Relaxed structures from a DFT study of the etch step *MoO2 + *Cl → MoO2Cl(g) (the Mo is an adatom, and takes Cl from the terrace) on Mo(110) with 3.6 Cl per nm² on its terrace

They can include metastable forms and reference structures, such as a clean host or a free molecule. Learned potentials proposed many of the starting structures, and made any amorphous part.

A slab (Cl4Mo65O2), relaxed in r2SCAN+rVV10 with the first 32 atoms held:
71
Lattice="10.8912 0 0 -3.6304 10.2683 0 0 0 22.5" pbc="T T F"
Mo 0.908 1.284 6
Mo 3.63 1.284 6
Mo 6.353 1.284 6
Mo 9.076 1.284 6
Mo 0 3.851 6
Mo 2.723 3.851 6
Mo 5.446 3.851 6
Mo 8.168 3.851 6
Mo -0.908 6.418 6
Mo 1.815 6.418 6
Mo 4.538 6.418 6
Mo 7.261 6.418 6
Mo -1.815 8.985 6
Mo 0.908 8.985 6
Mo 3.63 8.985 6
Mo 6.353 8.985 6
Mo 0 0 8.223
Mo 2.723 0 8.223
Mo 5.446 0 8.223
Mo 8.168 0 8.223
Mo -0.908 2.567 8.223
Mo 1.815 2.567 8.223
Mo 4.538 2.567 8.223
Mo 7.261 2.567 8.223
Mo -1.815 5.134 8.223
Mo 0.908 5.134 8.223
Mo 3.63 5.134 8.223
Mo 6.353 5.134 8.223
Mo -2.723 7.701 8.223
Mo 0 7.701 8.223
Mo 2.723 7.701 8.223
Mo 5.446 7.701 8.223
Mo 0.865 1.273 10.424
Mo 2.737 3.844 10.442
Mo 8.176 3.829 10.439
Mo 5.448 3.864 10.45
Mo 1.805 6.426 10.427
Mo 4.541 6.454 10.426
Mo 3.647 1.276 10.451
Mo 6.359 1.295 10.455
Mo 9.076 1.295 10.469
Mo -0.006 3.855 10.452
Mo -0.902 6.411 10.456
Mo 7.262 6.421 10.456
Mo -1.798 8.965 10.476
Mo 0.919 8.983 10.461
Mo 3.622 8.995 10.462
Mo 6.331 9.001 10.481
Mo 1.852 2.502 12.543
Mo 2.651 0.044 12.59
Mo 5.459 0.03 12.602
Mo 7.263 2.598 12.561
Mo 3.593 5.134 12.604
Mo 6.319 5.122 12.561
Mo 9.038 5.148 12.598
Mo 5.493 7.625 12.604
Mo 2.712 7.665 12.606
Mo 8.052 7.754 12.64
Mo -3.541 10.224 12.597
Mo 8.084 0.029 12.694
Mo -0.908 2.719 12.726
Mo 0.89 5.147 12.651
Mo 0.076 7.609 12.696
Mo 4.623 2.563 12.83
O 0.724 3.579 14.036
Cl 9.731 0.918 14.516
Mo 2.73 3.687 14.498
Cl -1.586 6.749 14.546
Cl 4.151 8.448 14.546
Cl 0.395 9.51 14.515
O 4.29 2.731 14.775

A slab (Cl4Mo65O2), relaxed in r2SCAN+rVV10 with the first 32 atoms held:
71
Lattice="10.8912 0 0 -3.6304 10.2683 0 0 0 22.5" pbc="T T F"
Mo 0.908 1.284 6
Mo 3.63 1.284 6
Mo 6.353 1.284 6
Mo 9.076 1.284 6
Mo 0 3.851 6
Mo 2.723 3.851 6
Mo 5.446 3.851 6
Mo 8.168 3.851 6
Mo -0.908 6.418 6
Mo 1.815 6.418 6
Mo 4.538 6.418 6
Mo 7.261 6.418 6
Mo -1.815 8.985 6
Mo 0.908 8.985 6
Mo 3.63 8.985 6
Mo 6.353 8.985 6
Mo 0 0 8.223
Mo 2.723 0 8.223
Mo 5.446 0 8.223
Mo 8.168 0 8.223
Mo -0.908 2.567 8.223
Mo 1.815 2.567 8.223
Mo 4.538 2.567 8.223
Mo 7.261 2.567 8.223
Mo -1.815 5.134 8.223
Mo 0.908 5.134 8.223
Mo 3.63 5.134 8.223
Mo 6.353 5.134 8.223
Mo -2.723 7.701 8.223
Mo 0 7.701 8.223
Mo 2.723 7.701 8.223
Mo 5.446 7.701 8.223
Mo 3.653 1.281 10.411
Mo 6.339 1.271 10.438
Mo 9.062 1.296 10.431
Mo 2.708 3.822 10.428
Mo -0.919 6.413 10.418
Mo 1.808 6.437 10.428
Mo 7.275 6.403 10.413
Mo 6.375 9.023 10.429
Mo 0.898 1.292 10.49
Mo 5.437 3.84 10.473
Mo 8.164 3.841 10.453
Mo -0.018 3.855 10.495
Mo 4.538 6.421 10.454
Mo -1.804 8.985 10.466
Mo 0.912 8.984 10.46
Mo 3.635 8.992 10.495
Mo 7.348 2.474 12.544
Mo 5.291 0.085 12.593
Mo 10.795 0.069 12.587
Mo 1.923 2.521 12.555
Mo 0.879 5.178 12.623
Mo 3.535 5.151 12.577
Mo 8.938 5.179 12.59
Mo -2.664 7.667 12.632
Mo 0.092 7.66 12.583
Mo 5.554 7.703 12.566
Mo 2.694 0.036 12.65
Mo 4.568 2.629 12.714
Mo 6.305 5.144 12.711
Mo 4.533 10.202 12.7
Mo 9.978 2.545 12.762
Mo 2.757 7.699 12.77
O 4.842 4.295 14.017
O 4.301 8.565 14.006
Mo 4.566 6.427 14.364
Cl 0.791 3.463 14.524
Cl -2.444 9.409 14.525
Cl 8.421 3.595 14.564
Cl 1.286 8.722 14.587

A slab (Cl4Mo65O2), relaxed in r2SCAN+rVV10 with the first 32 atoms held:
71
Lattice="10.8912 0 0 -3.6304 10.2683 0 0 0 22.5" pbc="T T F"
Mo 0.908 1.284 6
Mo 3.63 1.284 6
Mo 6.353 1.284 6
Mo 9.076 1.284 6
Mo 0 3.851 6
Mo 2.723 3.851 6
Mo 5.446 3.851 6
Mo 8.168 3.851 6
Mo -0.908 6.418 6
Mo 1.815 6.418 6
Mo 4.538 6.418 6
Mo 7.261 6.418 6
Mo -1.815 8.985 6
Mo 0.908 8.985 6
Mo 3.63 8.985 6
Mo 6.353 8.985 6
Mo 0 0 8.223
Mo 2.723 0 8.223
Mo 5.446 0 8.223
Mo 8.168 0 8.223
Mo -0.908 2.567 8.223
Mo 1.815 2.567 8.223
Mo 4.538 2.567 8.223
Mo 7.261 2.567 8.223
Mo -1.815 5.134 8.223
Mo 0.908 5.134 8.223
Mo 3.63 5.134 8.223
Mo 6.353 5.134 8.223
Mo -2.723 7.701 8.223
Mo 0 7.701 8.223
Mo 2.723 7.701 8.223
Mo 5.446 7.701 8.223
Mo 0.873 1.265 10.435
Mo 3.64 1.263 10.441
Mo 6.361 1.292 10.439
Mo 8.171 3.843 10.441
Mo 2.718 3.854 10.432
Mo 1.801 6.428 10.414
Mo 4.565 6.45 10.421
Mo 7.279 6.414 10.442
Mo 9.075 1.294 10.465
Mo -0.006 3.852 10.46
Mo 5.447 3.866 10.463
Mo -0.893 6.405 10.47
Mo -1.797 8.961 10.476
Mo 0.917 8.983 10.464
Mo 3.617 9.001 10.476
Mo 6.338 9 10.485
Mo 7.32 2.537 12.532
Mo 2.672 0.03 12.609
Mo 5.434 0.102 12.636
Mo 1.852 2.487 12.575
Mo 8.977 5.131 12.598
Mo 3.597 5.209 12.56
Mo 5.52 7.635 12.573
Mo 2.7 7.664 12.603
Mo 8.066 7.734 12.635
Mo -3.529 10.222 12.603
Mo 8.102 0.061 12.712
Mo 4.567 2.589 12.678
Mo -0.898 2.69 12.75
Mo 0.933 5.096 12.69
Mo 6.289 5.085 12.693
Mo 0.079 7.593 12.679
O 0.667 3.492 14.021
O 4.84 4.265 14.014
Mo 2.768 3.837 14.354
Cl -1.572 6.726 14.54
Cl 4.157 8.448 14.513
Cl 0.425 9.466 14.534
Cl 9.756 0.877 14.551

A slab (Cl3Mo64), relaxed in r2SCAN+rVV10 with the first 32 atoms held:
67
Lattice="10.8912 0 0 -3.6304 10.2683 0 0 0 22.5" pbc="T T F"
Mo 0.908 1.284 6
Mo 3.63 1.284 6
Mo 6.353 1.284 6
Mo 9.076 1.284 6
Mo 0 3.851 6
Mo 2.723 3.851 6
Mo 5.446 3.851 6
Mo 8.168 3.851 6
Mo -0.908 6.418 6
Mo 1.815 6.418 6
Mo 4.538 6.418 6
Mo 7.261 6.418 6
Mo -1.815 8.985 6
Mo 0.908 8.985 6
Mo 3.63 8.985 6
Mo 6.353 8.985 6
Mo 0 0 8.223
Mo 2.723 0 8.223
Mo 5.446 0 8.223
Mo 8.168 0 8.223
Mo -0.908 2.567 8.223
Mo 1.815 2.567 8.223
Mo 4.538 2.567 8.223
Mo 7.261 2.567 8.223
Mo -1.815 5.134 8.223
Mo 0.908 5.134 8.223
Mo 3.63 5.134 8.223
Mo 6.353 5.134 8.223
Mo -2.723 7.701 8.223
Mo 0 7.701 8.223
Mo 2.723 7.701 8.223
Mo 5.446 7.701 8.223
Mo 3.628 1.278 10.442
Mo 8.173 3.836 10.437
Mo -0.004 3.867 10.443
Mo 5.45 3.854 10.444
Mo 1.799 6.418 10.441
Mo 0.922 8.987 10.435
Mo 0.897 1.287 10.461
Mo 6.356 1.283 10.464
Mo 9.077 1.291 10.464
Mo 2.724 3.85 10.457
Mo -0.911 6.42 10.461
Mo 4.531 6.426 10.46
Mo 7.273 6.418 10.452
Mo -1.812 8.972 10.453
Mo 3.622 8.981 10.463
Mo 6.336 8.997 10.479
Mo 2.712 0.022 12.575
Mo 5.394 0.05 12.581
Mo 1.821 2.569 12.569
Mo 4.546 2.56 12.598
Mo 7.193 2.598 12.579
Mo 9.939 2.613 12.621
Mo -1.781 5.091 12.615
Mo 0.965 5.092 12.574
Mo 3.631 5.127 12.57
Mo 6.326 5.137 12.576
Mo 5.521 7.626 12.617
Mo 0.052 7.684 12.61
Mo 2.663 7.728 12.616
Mo 8.091 7.754 12.638
Mo -3.533 10.222 12.617
Mo 8.101 0.047 12.681
Cl 9.737 0.965 14.516
Cl -1.448 6.804 14.511
Cl 4.145 8.467 14.517

A slab (Cl4Mo65O2), relaxed in r2SCAN+rVV10 with the first 32 atoms held:
71
Lattice="10.8912 0 0 -3.6304 10.2683 0 0 0 22.5" pbc="T T F"
Mo 0.908 1.284 6
Mo 3.63 1.284 6
Mo 6.353 1.284 6
Mo 9.076 1.284 6
Mo 0 3.851 6
Mo 2.723 3.851 6
Mo 5.446 3.851 6
Mo 8.168 3.851 6
Mo -0.908 6.418 6
Mo 1.815 6.418 6
Mo 4.538 6.418 6
Mo 7.261 6.418 6
Mo -1.815 8.985 6
Mo 0.908 8.985 6
Mo 3.63 8.985 6
Mo 6.353 8.985 6
Mo 0 0 8.223
Mo 2.723 0 8.223
Mo 5.446 0 8.223
Mo 8.168 0 8.223
Mo -0.908 2.567 8.223
Mo 1.815 2.567 8.223
Mo 4.538 2.567 8.223
Mo 7.261 2.567 8.223
Mo -1.815 5.134 8.223
Mo 0.908 5.134 8.223
Mo 3.63 5.134 8.223
Mo 6.353 5.134 8.223
Mo -2.723 7.701 8.223
Mo 0 7.701 8.223
Mo 2.723 7.701 8.223
Mo 5.446 7.701 8.223
Mo 9.07 1.293 10.45
Mo 8.174 3.847 10.444
Mo -0.011 3.853 10.45
Mo 2.695 3.858 10.402
Mo 4.549 6.41 10.443
Mo 0.907 8.985 10.399
Mo 6.337 9.009 10.401
Mo 0.9 1.289 10.454
Mo 3.625 1.29 10.465
Mo 6.361 1.281 10.466
Mo 5.457 3.833 10.462
Mo -0.903 6.411 10.466
Mo 1.806 6.422 10.482
Mo 7.281 6.413 10.462
Mo -1.823 8.988 10.465
Mo 3.623 8.992 10.483
Mo 5.367 0.027 12.601
Mo 10.827 0.012 12.591
Mo 7.291 2.471 12.6
Mo 1.782 2.623 12.591
Mo 4.482 2.609 12.614
Mo 9.891 2.633 12.618
Mo -1.714 5.137 12.6
Mo 3.695 5.089 12.574
Mo 5.509 7.655 12.574
Mo 8.11 7.74 12.614
Mo -0.052 7.765 12.601
Mo -0.887 10.254 12.599
Mo 1.03 5.127 12.72
Mo 6.373 5.12 12.709
Mo 2.539 7.831 12.701
Mo 4.586 10.155 12.721
O 2.519 6.135 13.981
O 4.131 8.415 13.981
Mo 4.639 6.346 14.447
Cl 1.398 0.936 14.484
Cl 5.797 1.656 14.534
Cl -1.445 6.818 14.534
Cl 6.418 5.089 15.309

A slab (Cl4Mo65O2), relaxed in r2SCAN+rVV10 with the first 32 atoms held:
71
Lattice="10.8912 0 0 -3.6304 10.2683 0 0 0 22.5" pbc="T T F"
Mo 0.908 1.284 6
Mo 3.63 1.284 6
Mo 6.353 1.284 6
Mo 9.076 1.284 6
Mo 0 3.851 6
Mo 2.723 3.851 6
Mo 5.446 3.851 6
Mo 8.168 3.851 6
Mo -0.908 6.418 6
Mo 1.815 6.418 6
Mo 4.538 6.418 6
Mo 7.261 6.418 6
Mo -1.815 8.985 6
Mo 0.908 8.985 6
Mo 3.63 8.985 6
Mo 6.353 8.985 6
Mo 0 0 8.223
Mo 2.723 0 8.223
Mo 5.446 0 8.223
Mo 8.168 0 8.223
Mo -0.908 2.567 8.223
Mo 1.815 2.567 8.223
Mo 4.538 2.567 8.223
Mo 7.261 2.567 8.223
Mo -1.815 5.134 8.223
Mo 0.908 5.134 8.223
Mo 3.63 5.134 8.223
Mo 6.353 5.134 8.223
Mo -2.723 7.701 8.223
Mo 0 7.701 8.223
Mo 2.723 7.701 8.223
Mo 5.446 7.701 8.223
Mo 2.709 3.847 10.402
Mo 8.172 3.848 10.444
Mo 4.548 6.411 10.441
Mo 0.91 8.983 10.409
Mo 6.352 8.999 10.401
Mo 0.893 1.294 10.456
Mo 3.631 1.289 10.461
Mo 6.362 1.289 10.466
Mo 9.076 1.292 10.459
Mo -0.008 3.848 10.459
Mo 5.461 3.83 10.464
Mo -0.91 6.408 10.466
Mo 1.807 6.422 10.48
Mo 7.285 6.41 10.464
Mo -1.82 8.982 10.461
Mo 3.624 8.991 10.48
Mo 5.38 0.025 12.602
Mo 7.303 2.455 12.609
Mo 1.846 2.578 12.588
Mo 4.448 2.599 12.646
Mo 9.892 2.633 12.645
Mo -1.694 5.132 12.609
Mo 3.701 5.082 12.572
Mo 5.518 7.653 12.571
Mo -0.044 7.756 12.602
Mo 8.108 7.777 12.646
Mo 7.261 10.236 12.588
Mo -0.885 10.253 12.575
Mo 6.383 5.114 12.701
Mo 1.022 5.184 12.679
Mo 2.559 7.817 12.71
Mo 4.529 10.145 12.679
O 2.534 6.129 13.984
O 4.142 8.405 13.983
Mo 4.646 6.342 14.443
Cl 0.387 1.652 14.49
Cl 5.789 1.665 14.543
Cl -1.455 6.824 14.543
Cl 6.421 5.082 15.31

A slab (Cl4Mo65O2), relaxed in r2SCAN+rVV10 with the first 32 atoms held:
71
Lattice="10.8912 0 0 -3.6304 10.2683 0 0 0 22.5" pbc="T T F"
Mo 0.908 1.284 6
Mo 3.63 1.284 6
Mo 6.353 1.284 6
Mo 9.076 1.284 6
Mo 0 3.851 6
Mo 2.723 3.851 6
Mo 5.446 3.851 6
Mo 8.168 3.851 6
Mo -0.908 6.418 6
Mo 1.815 6.418 6
Mo 4.538 6.418 6
Mo 7.261 6.418 6
Mo -1.815 8.985 6
Mo 0.908 8.985 6
Mo 3.63 8.985 6
Mo 6.353 8.985 6
Mo 0 0 8.223
Mo 2.723 0 8.223
Mo 5.446 0 8.223
Mo 8.168 0 8.223
Mo -0.908 2.567 8.223
Mo 1.815 2.567 8.223
Mo 4.538 2.567 8.223
Mo 7.261 2.567 8.223
Mo -1.815 5.134 8.223
Mo 0.908 5.134 8.223
Mo 3.63 5.134 8.223
Mo 6.353 5.134 8.223
Mo -2.723 7.701 8.223
Mo 0 7.701 8.223
Mo 2.723 7.701 8.223
Mo 5.446 7.701 8.223
Mo 8.161 3.848 10.434
Mo 2.71 3.854 10.401
Mo 4.543 6.411 10.444
Mo 7.278 6.409 10.443
Mo 0.897 8.99 10.42
Mo 6.351 9.004 10.4
Mo 0.901 1.297 10.459
Mo 3.63 1.291 10.465
Mo 6.361 1.288 10.464
Mo 9.077 1.294 10.452
Mo 5.461 3.834 10.463
Mo -0.006 3.853 10.469
Mo -0.903 6.4 10.463
Mo 1.804 6.421 10.495
Mo -1.824 8.989 10.455
Mo 3.626 8.994 10.478
Mo 5.39 0.03 12.606
Mo 7.31 2.46 12.597
Mo 1.839 2.607 12.599
Mo 4.436 2.605 12.646
Mo 9.889 2.581 12.624
Mo 3.702 5.095 12.577
Mo -1.76 5.173 12.593
Mo 5.531 7.66 12.566
Mo -0.086 7.764 12.615
Mo 8.119 7.753 12.587
Mo -0.885 10.212 12.597
Mo 7.244 10.265 12.585
Mo 0.998 5.148 12.728
Mo 6.411 5.131 12.709
Mo 2.573 7.83 12.706
Mo 4.525 10.149 12.687
O 2.603 6.17 13.991
O 4.165 8.431 13.974
Mo 4.68 6.362 14.448
Cl 0.402 1.647 14.494
Cl 5.795 1.686 14.54
Cl -0.435 6.134 14.567
Cl 6.477 5.125 15.312
